Relaxed surfaces of PbZrSi2O8 (C2/m)

Miller indices refer to the conventional cell with roughly a = 9.0 Å, b = 6.7 Å, c = 9.0 Å, beta = 95.2°. A slab's termination, or an adsorbate's site, needn't be the most stable one. Unless it was free, the lattice is the bulk crystal's, which may come from another functional.

A (10-1) slab (64 O, 8 Pb, 16 Si and 8 Zr atoms), relaxed in r2SCAN+rVV10:
96
Lattice="6.6518 0 0 0 12.1432 0 0 0 27.5115" pbc="T T F"
O 0 4.991 7.531
O 3.326 4.148 7.563
O 3.326 10.172 7.608
O 0 11.146 7.611
O 1.153 2.634 8.611
O 5.498 2.634 8.611
O 2.17 6.516 8.582
O 4.481 6.516 8.582
O 2.113 0.341 8.685
O 4.539 0.341 8.685
Si 0 3.822 8.657
Si 3.326 5.328 8.682
O 1.213 8.82 8.659
O 5.438 8.82 8.659
Si 0 9.942 8.681
Si 3.326 11.372 8.677
Zr 0 0.683 8.83
Pb 3.326 2.37 8.788
Pb 0 6.798 8.76
Zr 3.326 8.454 8.806
O 3.326 4.42 10.049
O 0 4.801 9.985
O 3.326 10.331 9.984
O 0 10.936 10.016
O 3.326 7.893 10.814
O 0 1.206 10.867
O 3.326 1.944 10.896
O 0 7.289 10.888
Si 3.326 0.828 12.097
Si 0 2.299 12.086
O 1.247 3.344 12.109
O 5.405 3.344 12.109
Zr 3.326 3.846 12.107
Pb 0 5.322 12.096
O 2.13 5.756 12.134
O 4.521 5.756 12.134
Si 3.326 6.861 12.071
Si 0 8.396 12.097
O 1.194 9.509 12.074
O 5.458 9.509 12.074
Pb 3.326 9.947 12.101
Zr 0 11.42 12.091
O 2.082 11.921 12.085
O 4.57 11.921 12.085
O 0 1.19 13.28
O 3.326 1.907 13.312
O 0 7.368 13.348
O 3.326 7.966 13.27
O 3.326 4.268 14.2
O 0 4.985 14.231
O 3.326 10.352 14.241
O 0 10.95 14.164
O 2.13 0.419 15.378
O 4.521 0.419 15.378
Pb 0 0.853 15.415
Zr 3.326 2.329 15.405
O 1.247 2.831 15.402
O 5.405 2.831 15.402
Si 0 3.876 15.426
Si 3.326 5.347 15.415
O 2.082 6.397 15.426
O 4.57 6.397 15.426
Zr 0 6.898 15.42
Pb 3.326 8.371 15.411
O 1.194 8.809 15.438
O 5.458 8.809 15.438
Si 0 9.922 15.415
Si 3.326 11.457 15.44
O 3.326 4.23 16.615
O 0 4.969 16.645
O 0 11.029 16.623
O 3.326 10.425 16.697
O 0 1.374 17.526
O 3.326 1.755 17.463
O 0 7.382 17.496
O 3.326 7.987 17.527
Pb 3.326 3.805 18.723
Zr 0 5.492 18.682
Zr 3.326 9.864 18.705
Si 3.326 0.847 18.83
O 2.113 5.834 18.827
O 4.539 5.834 18.827
Si 3.326 6.946 18.834
Si 0 8.376 18.831
Pb 0 11.52 18.752
Si 0 2.353 18.855
O 1.153 3.541 18.9
O 5.498 3.541 18.9
O 1.213 9.498 18.853
O 5.438 9.498 18.853
O 2.17 11.802 18.93
O 4.481 11.802 18.93
O 3.326 2.027 19.949
O 0 7.172 19.9
O 3.326 8.146 19.903
O 0 1.184 19.98

A (010) slab (64 O, 8 Pb, 16 Si and 8 Zr atoms), relaxed in r2SCAN+rVV10:
96
Lattice="8.9852 0 0 0.8261 8.9937 0 0 0 27.4593" pbc="T T F"
O 6.011 0.822 7.529
O 3.8 8.171 7.529
O 7.825 3.73 7.591
O 1.986 5.263 7.591
O 3.561 1.79 8.542
O 6.251 7.203 8.542
O 8.604 1.208 8.596
O 5.324 3.334 8.611
O 4.487 5.659 8.611
O 1.207 7.786 8.596
Pb 1.797 0.51 8.748
Si 5.217 1.693 8.655
O 1.32 2.896 8.69
Si 8.667 2.867 8.654
Si 1.144 6.126 8.654
O 8.492 6.098 8.69
Si 4.594 7.301 8.655
Pb 8.014 8.484 8.748
Zr 3.139 3.998 8.799
Zr 6.672 4.996 8.799
O 5.809 0.978 10.012
O 7.914 3.574 9.967
O 1.897 5.42 9.967
O 4.002 8.015 10.012
O 3.497 3.589 10.817
O 6.314 5.404 10.817
O 1.505 0.853 10.857
O 8.307 8.141 10.857
Si 0.717 1.655 12.048
Si 9.094 7.338 12.048
Zr 6.193 0.578 12.062
O 4.007 1.181 12.088
O 8.083 1.578 12.055
Si 4.183 2.799 12.072
O 5.814 2.788 12.096
O 0.884 3.278 12.066
Pb 7.667 3.918 12.088
Pb 2.145 5.076 12.088
O 8.927 5.716 12.066
O 3.997 6.206 12.096
Si 5.628 6.194 12.072
O 1.728 7.415 12.055
O 5.804 7.813 12.088
Zr 3.618 8.416 12.062
O 1.488 0.859 13.242
O 8.323 8.135 13.242
O 3.482 3.597 13.303
O 6.329 5.397 13.303
O 5.916 0.9 14.157
O 7.91 3.638 14.218
O 1.901 5.356 14.218
O 3.895 8.094 14.157
Pb 1.731 0.579 15.371
O 8.514 1.219 15.393
O 3.584 1.709 15.363
Si 5.215 1.698 15.387
Si 8.681 2.842 15.411
O 1.315 2.919 15.404
O 5.391 3.316 15.371
Zr 3.205 3.919 15.398
Zr 6.606 5.075 15.398
O 4.42 5.678 15.371
O 8.496 6.075 15.404
Si 1.13 6.152 15.411
Si 4.596 7.296 15.387
O 6.227 7.284 15.363
O 1.297 7.775 15.393
Pb 8.08 8.415 15.371
O 5.901 0.908 16.642
O 7.894 3.644 16.603
O 1.918 5.35 16.603
O 3.911 8.086 16.642
O 3.589 3.518 17.447
O 6.222 5.475 17.447
O 1.484 0.923 17.492
O 8.327 8.071 17.492
Zr 6.259 0.499 18.66
Pb 7.601 3.987 18.711
Pb 2.21 5.007 18.711
Zr 3.552 8.495 18.66
O 4.074 1.162 18.849
Si 0.731 1.63 18.806
O 8.078 1.601 18.769
Si 4.181 2.804 18.804
Si 5.63 6.189 18.804
O 1.733 7.393 18.769
Si 9.08 7.364 18.806
O 5.737 7.831 18.849
O 5.837 2.707 18.918
O 0.794 3.289 18.864
O 9.017 5.705 18.864
O 3.974 6.287 18.918
O 1.573 0.767 19.868
O 3.387 3.675 19.93
O 6.424 5.319 19.93
O 8.239 8.227 19.868

A (11-1) slab (48 O, 6 Pb, 12 Si and 6 Zr atoms), relaxed in r2SCAN+rVV10:
72
Lattice="5.6084 0 0 1.002 10.1863 0 0 0 28.5009" pbc="T T F"
O 1.041 0.59 7.409
O 3.477 2.055 7.427
O 4.29 5.608 7.427
O 1.124 7.067 7.399
Si 2.294 1.295 8.269
Si 5.481 6.362 8.26
Pb 1.588 8.919 8.371
Zr 3.884 3.83 8.463
O 2.005 2.72 9.119
O 5.768 4.938 9.111
O 5.195 7.663 9.224
O 3.594 10.177 9.225
O 4.812 2.618 9.849
O 2.949 5.041 9.854
O 2.589 7.802 9.904
O 6.202 10.039 9.915
Si 5.036 1.263 10.721
Pb 1.09 3.844 10.727
Si 2.74 6.4 10.733
Zr 4.393 8.91 10.715
O 3.763 0.772 11.604
O 0.735 1.739 11.567
O 1.421 5.976 11.582
O 4.032 6.845 11.608
O 2.608 3.379 12.233
O 5.189 4.344 12.211
O 5.881 8.468 12.195
O 2.897 9.336 12.195
Pb 2.249 1.271 13.081
Si 3.913 3.843 13.095
Zr 5.536 6.405 13.061
Si 1.578 8.922 13.057
O 3.784 5.253 13.907
O 1.687 7.527 13.9
O 0.42 0.083 13.957
O 4.097 2.496 13.978
O 0.894 5.183 14.523
O 4.571 7.597 14.544
O 3.304 0.153 14.6
O 1.207 2.427 14.594
Zr 5.064 1.275 15.44
Si 1.078 3.837 15.405
Pb 2.742 6.408 15.42
Si 4.415 8.943 15.443
O 5.411 3.335 16.29
O 2.383 4.3 16.267
O 3.096 8.53 16.306
O 5.72 9.398 16.306
O 0.959 0.835 16.893
O 3.57 1.704 16.918
O 4.256 5.941 16.933
O 1.228 6.908 16.897
Si 2.251 1.279 17.768
Pb 3.901 3.836 17.774
Si 5.563 6.416 17.78
Zr 1.6 8.956 17.785
O 2.042 2.638 18.647
O 5.4 7.827 18.586
O 3.405 10.064 18.597
O 5.787 5.062 18.652
O 5.404 0.017 19.277
O 2.399 7.689 19.276
O 4.831 2.742 19.389
O 2.986 4.96 19.382
Zr 1.107 3.85 20.038
Pb 4.405 8.947 20.13
Si 5.118 1.318 20.24
Si 2.697 6.385 20.232
O 3.867 0.613 21.102
O 0.701 2.072 21.074
O 1.514 5.625 21.073
O 3.95 7.09 21.092

A (10-1) slab (96 O, 12 Pb, 24 Si and 12 Zr atoms), relaxed in r2SCAN+rVV10 with the first 48 atoms held:
144
Lattice="6.6518 0 0 0 12.1432 0 0 0 34.1663" pbc="T T F"
O 3.326 4.273 14.199
O 0 4.981 14.231
O 3.326 10.363 14.228
O 0 10.946 14.155
O 2.135 0.432 15.395
O 4.516 0.432 15.395
Pb 0 0.831 15.412
Zr 3.326 2.35 15.404
O 1.241 2.816 15.408
O 5.411 2.816 15.408
Si 0 3.868 15.427
Si 3.326 5.359 15.412
O 2.085 6.412 15.431
O 4.567 6.412 15.431
Zr 0 6.877 15.435
Pb 3.326 8.397 15.427
O 1.191 8.796 15.444
O 5.461 8.796 15.444
Si 0 9.911 15.402
Si 3.326 11.46 15.437
O 3.326 4.247 16.608
O 0 4.955 16.64
O 0 11.008 16.611
O 3.326 10.425 16.684
O 3.326 1.856 17.482
O 0 7.326 17.527
O 0 1.273 17.555
O 3.326 8.034 17.559
Si 3.326 0.821 18.73
O 1.191 3.485 18.723
O 5.461 3.485 18.723
Pb 3.326 3.884 18.739
Zr 0 5.403 18.731
O 2.085 5.869 18.736
O 4.567 5.869 18.736
Si 0 8.412 18.739
Si 0 2.369 18.764
Si 3.326 6.921 18.755
O 1.241 9.465 18.758
O 5.411 9.465 18.758
Zr 3.326 9.93 18.763
Pb 0 11.45 18.754
O 2.135 11.849 18.771
O 4.516 11.849 18.771
O 3.326 1.918 19.938
O 0 7.3 19.935
O 0 1.335 20.012
O 3.326 8.008 19.967
O 0 4.993 7.533
O 3.326 4.149 7.563
O 3.326 10.17 7.606
O 0 11.147 7.607
O 1.153 2.635 8.609
O 5.498 2.635 8.609
O 2.17 6.517 8.584
O 4.481 6.517 8.584
O 2.113 0.341 8.681
O 4.539 0.341 8.681
Si 0 3.823 8.657
Si 3.326 5.329 8.683
O 1.213 8.82 8.657
O 5.438 8.82 8.657
Si 0 9.942 8.676
Si 3.326 11.372 8.673
Zr 0 0.684 8.826
Pb 3.326 2.37 8.786
Pb 0 6.798 8.763
Zr 3.326 8.454 8.807
O 3.326 4.421 10.048
O 0 4.8 9.987
O 3.326 10.332 9.981
O 0 10.936 10.011
O 3.326 7.894 10.818
O 0 1.208 10.863
O 3.326 1.945 10.894
O 0 7.289 10.891
Si 3.326 0.829 12.095
Si 0 2.298 12.086
O 1.247 3.343 12.11
O 5.405 3.343 12.11
Zr 3.326 3.847 12.103
Pb 0 5.323 12.098
O 2.131 5.757 12.136
O 4.521 5.757 12.136
Si 3.326 6.865 12.079
Si 0 8.393 12.103
O 1.193 9.507 12.073
O 5.459 9.507 12.073
Pb 3.326 9.945 12.097
Zr 0 11.42 12.082
O 2.081 11.922 12.081
O 4.571 11.922 12.081
O 0 1.186 13.278
O 3.326 1.908 13.311
O 3.326 7.97 13.278
O 0 7.365 13.353
O 0 4.916 20.813
O 3.326 4.311 20.888
O 3.326 10.373 20.856
O 0 11.095 20.888
O 2.131 6.523 22.03
O 4.521 6.523 22.03
O 2.081 0.359 22.085
O 4.571 0.359 22.085
Zr 0 0.861 22.084
Pb 3.326 2.336 22.07
O 1.193 2.773 22.093
O 5.459 2.773 22.093
Si 0 3.887 22.063
Si 3.326 5.416 22.087
Pb 0 6.958 22.068
Zr 3.326 8.434 22.063
O 1.247 8.938 22.056
O 5.405 8.938 22.056
Si 0 9.982 22.08
Si 3.326 11.452 22.071
O 3.326 4.386 23.348
O 0 4.992 23.275
O 3.326 10.335 23.272
O 0 11.072 23.303
O 3.326 7.86 24.118
O 0 1.345 24.155
O 3.326 1.949 24.185
O 0 7.481 24.179
Zr 0 11.596 25.34
Zr 3.326 3.827 25.359
Pb 0 5.483 25.404
Pb 3.326 9.911 25.38
Si 3.326 0.909 25.493
Si 0 2.339 25.491
O 1.213 3.461 25.509
O 5.438 3.461 25.509
Si 3.326 6.952 25.484
Si 0 8.458 25.509
O 2.113 11.94 25.485
O 4.539 11.94 25.485
O 2.17 5.764 25.583
O 4.481 5.764 25.583
O 1.153 9.646 25.557
O 5.498 9.646 25.557
O 0 1.134 26.559
O 3.326 2.111 26.56
O 0 7.288 26.634
O 3.326 8.132 26.603
